Relaxed structures: Fm-3m PbTe(100) on F-43m BAs(110)

3 cells of PbTe(100) on 4 of BAs(110), with [001] along [1-10]; the film is strained by +3.9% and −2.1% in the plane and +0.1% along its normal. The learned potential PET-MAD placed the film on the substrate, for up to three pairs of terminations. DFT then relaxed up to 6 Å on each side of the interface, with the rest of the substrate held and the rest of the film rigid, and the same atoms of each slab alone.

The interface (56 As, 56 B, 21 Pb and 21 Te atoms), relaxed in r2SCAN+rVV10:
154
Lattice="-6.7606 0 0 -3.3803 -9.5609 0 0 0 57.6" pbc="T T F"
As -6.764 -8.444 6.792
As -3.384 -8.444 6.792
As -6.764 -3.664 6.792
As -3.384 -3.664 6.792
B -8.454 -7.442 7.319
B -5.073 -7.442 7.319
B -5.073 -2.662 7.319
B -1.693 -2.662 7.319
As -8.451 -5.95 8.633
As -5.071 -5.95 8.633
B -6.762 -4.785 8.618
B -3.381 -4.785 8.618
As -5.071 -1.169 8.633
As -1.69 -1.169 8.633
B -3.381 -0.005 8.618
B -0.001 -0.005 8.618
As -6.758 -8.373 10.319
As -3.378 -8.373 10.319
B -8.448 -7.178 10.336
B -5.068 -7.178 10.336
As -6.758 -3.592 10.319
As -3.378 -3.592 10.319
B -5.068 -2.397 10.336
B -1.688 -2.397 10.336
As -8.451 -5.976 12.012
As -5.07 -5.976 12.012
B -6.761 -4.78 12.012
B -3.38 -4.78 12.012
As -5.07 -1.195 12.012
As -1.69 -1.195 12.012
B -3.38 0 12.012
B 0 0 12.012
As -6.761 -8.366 13.702
As -3.38 -8.366 13.702
B -8.451 -7.171 13.702
B -5.07 -7.171 13.702
As -6.761 -3.585 13.702
As -3.38 -3.585 13.702
B -5.07 -2.39 13.702
B -1.69 -2.39 13.702
As -8.451 -5.976 15.392
As -5.07 -5.976 15.392
B -6.761 -4.78 15.392
B -3.38 -4.78 15.392
As -5.07 -1.195 15.392
As -1.69 -1.195 15.392
B -3.38 0 15.392
B 0 0 15.392
As -6.761 -8.366 17.082
As -3.38 -8.366 17.082
B -8.451 -7.171 17.082
B -5.07 -7.171 17.082
As -6.761 -3.585 17.082
As -3.38 -3.585 17.082
B -5.07 -2.39 17.082
B -1.69 -2.39 17.082
As -8.451 -5.976 18.772
As -5.07 -5.976 18.772
B -6.761 -4.78 18.772
B -3.38 -4.78 18.772
As -5.07 -1.195 18.772
As -1.69 -1.195 18.772
B -3.38 0 18.772
B 0 0 18.772
As -6.761 -8.366 20.462
As -3.38 -8.366 20.462
B -8.451 -7.171 20.462
B -5.07 -7.171 20.462
As -6.761 -3.585 20.462
As -3.38 -3.585 20.462
B -5.07 -2.39 20.462
B -1.69 -2.39 20.462
As -8.451 -5.976 22.152
As -5.07 -5.976 22.152
B -6.761 -4.78 22.152
B -3.38 -4.78 22.152
As -5.07 -1.195 22.152
As -1.69 -1.195 22.152
B -3.38 0 22.152
B 0 0 22.152
As -6.761 -8.366 23.843
As -3.38 -8.366 23.843
B -8.451 -7.171 23.843
B -5.07 -7.171 23.843
As -6.761 -3.585 23.843
As -3.38 -3.585 23.843
B -5.07 -2.39 23.843
B -1.69 -2.39 23.843
As -8.458 -5.949 25.515
As -5.072 -5.944 25.515
As -5.061 -1.218 25.541
As -1.689 -1.212 25.549
B -6.75 -0.029 25.527
B -3.377 -0.03 25.494
B -6.766 -4.751 25.558
B -3.382 -4.759 25.555
As -6.77 -8.361 27.121
B -8.436 -7.191 27.134
B -5.069 -7.221 27.108
As -3.384 -8.356 27.174
As -6.749 -3.558 27.291
As -3.379 -3.588 27.31
B -5.067 -2.377 27.275
B -1.701 -2.393 27.297
B -6.85 -9.429 28.83
As -8.345 -6.066 28.846
As -5.019 -6.094 28.803
B -3.321 -4.995 28.822
B -3.427 -9.482 28.915
B -6.666 -4.868 28.871
As -5.106 -1.087 28.906
As -1.798 -1.024 28.879
Pb -6.954 -7.878 30.783
Te -3.397 -8.309 30.883
Te -6.465 -4.284 31.098
Pb -3.368 -4.691 31.289
Te -2.266 -1.825 31.377
Pb -5.343 -1.498 31.674
Te -7.699 -9.185 34.626
Pb -4.072 -9.161 34.639
Pb -7.41 -5.999 34.593
Te -4.316 -6.018 34.62
Te -7.647 -2.817 34.669
Pb -3.981 -2.827 34.714
Pb -7.659 -9.202 37.774
Te -4.279 -9.202 37.774
Te -7.659 -6.015 37.774
Pb -4.279 -6.015 37.774
Pb -7.659 -2.828 37.774
Te -4.279 -2.828 37.774
Te -7.659 -9.202 41.03
Pb -4.279 -9.202 41.03
Pb -7.659 -6.015 41.03
Te -4.279 -6.015 41.03
Te -7.659 -2.828 41.03
Pb -4.279 -2.828 41.03
Pb -7.659 -9.202 44.286
Te -4.279 -9.202 44.286
Te -7.659 -6.015 44.286
Pb -4.279 -6.015 44.286
Pb -7.659 -2.828 44.286
Te -4.279 -2.828 44.286
Te -7.664 -9.21 47.578
Te -4.284 -6.023 47.578
Te -7.664 -2.836 47.578
Pb -4.253 -9.207 47.678
Pb -7.634 -6.021 47.678
Pb -4.253 -2.833 47.678
Pb -7.66 -9.198 50.643
Pb -4.279 -6.011 50.643
Pb -7.66 -2.824 50.643
Te -4.279 -9.205 50.795
Te -7.659 -6.018 50.795
Te -4.279 -2.831 50.795

The strained slab of Fm-3m PbTe(100) alone (21 Pb and 21 Te atoms), relaxed in r2SCAN+rVV10:
42
Lattice="-6.7606 0 0 -3.3803 -9.5609 0 0 0 33.6" pbc="T T F"
Te -4.158 -9.127 7.04
Te -7.543 -5.94 7.044
Te -4.158 -2.754 7.044
Pb -7.82 -9.124 7.179
Pb -4.443 -5.939 7.181
Pb -1.059 -2.754 7.179
Pb -4.22 -9.133 10.179
Pb -7.588 -5.946 10.178
Pb -4.218 -2.758 10.179
Te -7.576 -9.136 10.251
Te -4.2 -5.948 10.25
Te -7.577 -2.761 10.25
Pb -7.647 -9.129 13.539
Te -4.267 -9.129 13.539
Te -7.647 -5.942 13.539
Pb -4.267 -5.942 13.539
Pb -7.647 -2.755 13.539
Te -4.267 -2.755 13.539
Te -7.647 -9.129 16.795
Pb -4.267 -9.129 16.795
Pb -7.647 -5.942 16.795
Te -4.267 -5.942 16.795
Te -7.647 -2.755 16.795
Pb -4.267 -2.755 16.795
Pb -7.647 -9.129 20.051
Te -4.267 -9.129 20.051
Te -7.647 -5.942 20.051
Pb -4.267 -5.942 20.051
Pb -7.647 -2.755 20.051
Te -4.267 -2.755 20.051
Te -7.652 -9.137 23.343
Te -4.272 -5.95 23.343
Te -7.652 -2.763 23.343
Pb -4.242 -9.134 23.443
Pb -7.622 -5.947 23.443
Pb -4.242 -2.76 23.443
Pb -7.648 -9.125 26.407
Pb -4.268 -5.938 26.407
Pb -7.648 -2.751 26.407
Te -4.267 -9.132 26.56
Te -7.647 -5.944 26.56
Te -4.267 -2.758 26.56
